Relaxed point defects in HgZn2O3 (Fdd2)

Each is one defect in a periodic cell, named by the atoms that it adds and removes. Nearby atoms may have rearranged, and its site needn't be the most stable one. Unless it was free, the lattice is the bulk crystal's, which may come from another functional.

One interstitial Ne atom (Hg12NeO36Zn24), relaxed in r2SCAN with the lattice free:
73
Lattice="-0.0247 0.0062 9.3312 10.2163 0.0145 4.6383 0.0236 10.2561 -4.6597" pbc="T T T"
O 0.108 8.745 -3.534
Zn 1.68 8.54 -2.388
O 1.48 6.8 -1.39
O 1.695 10.034 -1.102
Hg 3.447 6.554 -0.451
Hg 0.039 3.517 -0.1
Zn 0.011 10.251 -0.026
O 3.782 8.729 0.871
O 3.634 1.707 0.993
O 6.745 8.63 0.989
O 3.357 4.93 1.213
O 0.008 5.383 1.226
O 6.776 5.465 1.212
Hg 1.726 1.574 2.131
Hg 2.5 7.806 2.102
Zn 8.455 5.103 2.222
Zn 5.067 5.207 2.227
Zn 5.109 1.856 2.294
Zn 1.643 4.996 2.26
Zn 5.278 8.569 2.25
Hg 8.505 8.731 2.527
Ne 0.395 8.653 3.135
O 5.269 3.552 3.314
O 8.67 6.669 3.339
O 4.882 6.886 3.304
O 1.527 3.46 3.41
O 8.317 3.546 3.361
O 1.819 6.54 3.54
O 5.073 0.375 3.613
O 5.073 10.025 3.559
Zn 3.324 0.117 4.565
Zn 6.808 0.055 4.6
Zn 10.152 0.112 4.622
Zn 6.802 3.395 4.573
Hg 3.426 3.515 4.622
Hg 6.78 6.784 4.612
Zn 10.199 6.911 4.583
Zn 3.437 6.886 4.714
O 9.837 8.584 5.441
O 6.93 1.741 5.649
O 0.177 1.679 5.662
O 3.189 8.592 5.671
O 6.845 8.724 5.714
O 3.191 1.613 5.783
O 9.937 1.668 5.772
O 6.847 4.901 5.862
O 3.432 5.385 5.956
Zn 8.441 8.533 6.828
Zn 1.668 5.098 6.881
Zn 5.187 5.12 6.883
Zn 8.539 5.207 6.92
Zn 1.665 1.727 7
Hg 5.11 1.672 6.991
Zn 8.418 1.872 6.954
Hg 5.008 8.819 7.01
O 1.873 3.493 7.987
O 8.661 3.541 7.992
O 5.371 6.755 7.989
O 8.363 6.877 7.961
O 4.931 3.619 8.098
O 8.457 10.025 8.216
O 8.421 0.396 8.259
O 1.629 0.454 8.42
Zn 3.321 0.015 9.219
Zn 10.199 3.33 9.22
Zn 6.727 0.072 9.263
Zn 3.38 3.38 9.276
Hg 6.848 3.557 9.34
Zn 6.863 6.982 9.251
Hg 10.035 6.779 9.553
O 6.603 1.627 10.426
O 10.167 4.823 10.537
Hg 8.566 1.588 11.596
